Relaxed structures: F-43m CdSe(110) on Pnma MoO3(100)

3 cells of CdSe(110) on 6 of MoO3(100), with [1-1-2] along [001]; the film is strained by +4.5% and +4.3% in the plane and −3.7% along its normal. The learned potential PET-MAD placed the film on the substrate, for up to three pairs of terminations. DFT then relaxed up to 6 Å on each side of the interface, with the rest of the substrate held and the rest of the film rigid, and the same atoms of each slab alone.

The interface (33 Cd, 36 Mo, 108 O and 33 Se atoms), relaxed in r2SCAN+rVV10:
210
Lattice="0 7.8029 0 -11.0606 0 0 0 0 57.6" pbc="T T F"
O -10.141 0.112 7.269
O -6.455 0.112 7.269
O -2.768 0.112 7.269
O -10.141 4.014 7.269
O -6.455 4.014 7.269
O -2.768 4.014 7.269
Mo -10.141 0.282 8.925
Mo -6.454 0.282 8.925
Mo -2.768 0.282 8.925
Mo -10.141 4.184 8.925
Mo -6.454 4.184 8.925
Mo -2.768 4.184 8.925
O -10.143 2.015 9.141
O -6.456 2.015 9.141
O -2.769 2.015 9.141
O -10.143 5.917 9.141
O -6.456 5.917 9.141
O -2.769 5.917 9.141
O -8.299 3.886 9.466
O -4.612 3.886 9.466
O -0.925 3.886 9.466
O -8.299 7.787 9.466
O -4.612 7.787 9.466
O -0.925 7.787 9.466
O -10.143 0.001 11.303
O -6.456 0.001 11.303
O -2.77 0.001 11.303
O -10.143 3.903 11.303
O -6.456 3.903 11.303
O -2.77 3.903 11.303
O -8.3 1.88 11.603
O -4.614 1.88 11.603
O -0.927 1.88 11.603
O -8.3 5.781 11.603
O -4.614 5.781 11.603
O -0.927 5.781 11.603
Mo -8.297 3.609 11.831
Mo -4.61 3.609 11.831
Mo -0.923 3.609 11.831
Mo -8.297 7.51 11.831
Mo -4.61 7.51 11.831
Mo -0.923 7.51 11.831
O -8.296 3.767 13.495
O -4.609 3.767 13.495
O -0.922 3.767 13.495
O -8.296 7.669 13.495
O -4.609 7.669 13.495
O -0.922 7.669 13.495
O -10.139 1.817 14.09
O -6.452 1.817 14.09
O -2.765 1.817 14.09
O -10.139 5.718 14.09
O -6.452 5.718 14.09
O -2.765 5.718 14.09
Mo -10.139 1.651 15.756
Mo -6.452 1.651 15.756
Mo -2.765 1.651 15.756
Mo -10.139 5.553 15.756
Mo -6.452 5.553 15.756
Mo -2.765 5.553 15.756
O -10.139 3.819 15.979
O -6.452 3.819 15.979
O -2.765 3.819 15.979
O -10.139 7.721 15.979
O -6.452 7.721 15.979
O -2.765 7.721 15.979
O -8.296 1.95 16.287
O -4.609 1.95 16.287
O -0.922 1.95 16.287
O -8.296 5.852 16.287
O -4.609 5.852 16.287
O -0.922 5.852 16.287
O -10.139 1.951 18.107
O -6.452 1.951 18.107
O -2.765 1.951 18.107
O -10.139 5.853 18.107
O -6.452 5.853 18.107
O -2.765 5.853 18.107
O -8.296 0.082 18.415
O -4.609 0.082 18.415
O -0.922 0.082 18.415
O -8.296 3.984 18.415
O -4.609 3.984 18.415
O -0.922 3.984 18.415
Mo -8.296 2.25 18.638
Mo -4.609 2.25 18.638
Mo -0.922 2.25 18.638
Mo -8.296 6.152 18.638
Mo -4.609 6.152 18.638
Mo -0.922 6.152 18.638
O -8.296 2.085 20.304
O -4.609 2.085 20.304
O -0.922 2.085 20.304
O -8.296 5.986 20.304
O -4.609 5.986 20.304
O -0.922 5.986 20.304
O -10.139 0.134 20.898
O -6.452 0.134 20.898
O -2.765 0.134 20.898
O -10.139 4.035 20.898
O -6.452 4.035 20.898
O -2.765 4.035 20.898
Mo -10.136 0.301 22.56
Mo -6.449 0.305 22.56
Mo -2.765 0.3 22.56
Mo -10.133 4.205 22.56
Mo -6.452 4.197 22.56
Mo -2.764 4.208 22.56
O -10.15 2.031 22.777
O -6.438 2.036 22.783
O -2.761 2.031 22.779
O -10.115 5.935 22.778
O -6.463 5.928 22.783
O -2.773 5.938 22.775
O -8.293 0.03 23.088
O -4.605 0.005 23.093
O -8.286 3.88 23.12
O -4.615 3.912 23.11
O -0.917 3.935 23.068
O -0.92 7.788 23.111
O -10.128 0.001 24.932
O -6.451 0.01 24.884
O -10.153 3.898 24.874
O -2.745 3.922 24.872
O -2.779 7.785 24.923
O -6.46 3.885 25.014
O -4.593 1.869 25.239
O -0.934 1.879 25.151
O -8.302 5.768 25.16
O -4.622 5.778 25.248
O -8.306 1.874 25.333
O -0.906 5.78 25.323
Mo -4.58 3.606 25.446
Mo -0.922 3.6 25.443
Mo -8.281 7.49 25.449
Mo -0.92 7.525 25.435
Mo -8.321 3.616 25.459
Mo -4.622 7.513 25.453
O -0.944 0.009 27.085
O -0.91 3.682 27.112
O -4.381 3.779 27.095
O -8.52 3.877 27.11
O -8.16 7.558 27.113
O -4.715 7.685 27.119
Se -9.989 1.258 29.22
Se -2.578 6.324 29.227
Se -6.307 3.858 29.323
Cd -1.439 0.807 29.773
Cd -8.856 3.534 29.756
Cd -5.096 6.119 29.792
Cd -5.321 2.508 31.338
Cd -1.649 5.054 31.322
Cd -9.023 7.745 31.276
Se -6.321 0.003 31.39
Se -2.625 2.541 31.375
Se -10.015 5.225 31.397
Se -9.987 1.285 33.432
Se -6.308 3.89 33.449
Se -2.62 6.469 33.43
Cd -1.637 1.194 33.477
Cd -9.018 3.817 33.461
Cd -5.331 6.413 33.469
Cd -5.334 2.531 35.52
Se -2.621 2.599 35.519
Cd -1.647 5.131 35.52
Se -9.995 5.2 35.519
Cd -9.021 7.732 35.52
Se -6.308 7.802 35.519
Cd -1.647 1.23 37.6
Se -9.995 1.299 37.6
Cd -9.021 3.831 37.6
Se -6.308 3.9 37.6
Cd -5.334 6.432 37.6
Se -2.621 6.501 37.6
Cd -5.334 2.531 39.681
Se -2.621 2.599 39.681
Cd -1.647 5.131 39.681
Se -9.995 5.2 39.681
Cd -9.021 7.732 39.681
Se -6.308 7.802 39.681
Cd -1.647 1.23 41.761
Se -9.995 1.299 41.761
Cd -9.021 3.831 41.761
Se -6.308 3.9 41.761
Cd -5.334 6.432 41.761
Se -2.621 6.501 41.761
Cd -5.334 2.531 43.842
Se -2.621 2.599 43.842
Cd -1.647 5.131 43.842
Se -9.995 5.2 43.842
Cd -9.021 7.732 43.842
Se -6.308 7.802 43.842
Cd -1.617 1.208 45.871
Se -9.965 1.274 45.948
Cd -8.991 3.809 45.871
Se -6.278 3.875 45.948
Cd -5.304 6.41 45.871
Se -2.591 6.476 45.948
Se -2.584 2.577 47.986
Se -9.958 5.178 47.986
Se -6.271 7.779 47.986
Cd -5.291 2.499 48.088
Cd -1.604 5.1 48.088
Cd -8.978 7.701 48.088
Cd -1.343 0.843 49.519
Cd -8.716 3.444 49.519
Cd -5.03 6.045 49.519
Se -9.895 1.2 50.185
Se -6.208 3.801 50.185
Se -2.522 6.402 50.185

The strained slab of F-43m CdSe(110) alone (33 Cd and 33 Se atoms), relaxed in r2SCAN+rVV10:
66
Lattice="0 7.8029 0 -11.0606 0 0 0 0 34.56" pbc="T T F"
Se -9.903 1.19 6.781
Se -6.215 3.791 6.782
Se -2.531 6.392 6.781
Cd -1.35 0.831 7.45
Cd -5.037 6.033 7.448
Cd -8.72 3.432 7.45
Cd -5.294 2.491 8.876
Cd -1.607 5.091 8.876
Cd -8.98 7.693 8.875
Se -2.591 2.571 8.979
Se -9.964 5.173 8.979
Se -6.277 7.774 8.978
Se -9.963 1.272 11.012
Se -6.275 3.873 11.013
Se -2.589 6.475 11.013
Cd -1.613 1.202 11.088
Cd -8.986 3.803 11.088
Cd -5.3 6.404 11.088
Se -6.297 0.001 13.113
Cd -5.323 2.533 13.113
Se -2.61 2.602 13.113
Cd -1.637 5.134 13.113
Se -9.984 5.203 13.113
Cd -9.01 7.735 13.113
Cd -1.637 1.232 15.194
Se -9.984 1.301 15.194
Cd -9.01 3.833 15.194
Se -6.297 3.902 15.194
Cd -5.323 6.434 15.194
Se -2.61 6.503 15.194
Se -6.297 0.001 17.275
Cd -5.323 2.533 17.275
Se -2.61 2.602 17.275
Cd -1.637 5.134 17.275
Se -9.984 5.203 17.275
Cd -9.01 7.735 17.275
Cd -1.637 1.232 19.355
Se -9.984 1.301 19.355
Cd -9.01 3.833 19.355
Se -6.297 3.902 19.355
Cd -5.323 6.434 19.355
Se -2.61 6.503 19.355
Se -6.297 0.001 21.436
Cd -5.323 2.533 21.436
Se -2.61 2.602 21.436
Cd -1.637 5.134 21.436
Se -9.984 5.203 21.436
Cd -9.01 7.735 21.436
Cd -1.606 1.21 23.465
Se -9.954 1.276 23.541
Cd -8.98 3.811 23.465
Se -6.267 3.877 23.541
Cd -5.293 6.412 23.465
Se -2.58 6.478 23.541
Se -2.573 2.579 25.58
Se -9.947 5.18 25.58
Se -6.26 7.781 25.58
Cd -5.28 2.502 25.682
Cd -1.594 5.103 25.682
Cd -8.967 7.704 25.682
Cd -1.332 0.845 27.113
Cd -8.706 3.446 27.113
Cd -5.019 6.047 27.113
Se -9.884 1.202 27.779
Se -6.198 3.803 27.779
Se -2.511 6.404 27.779
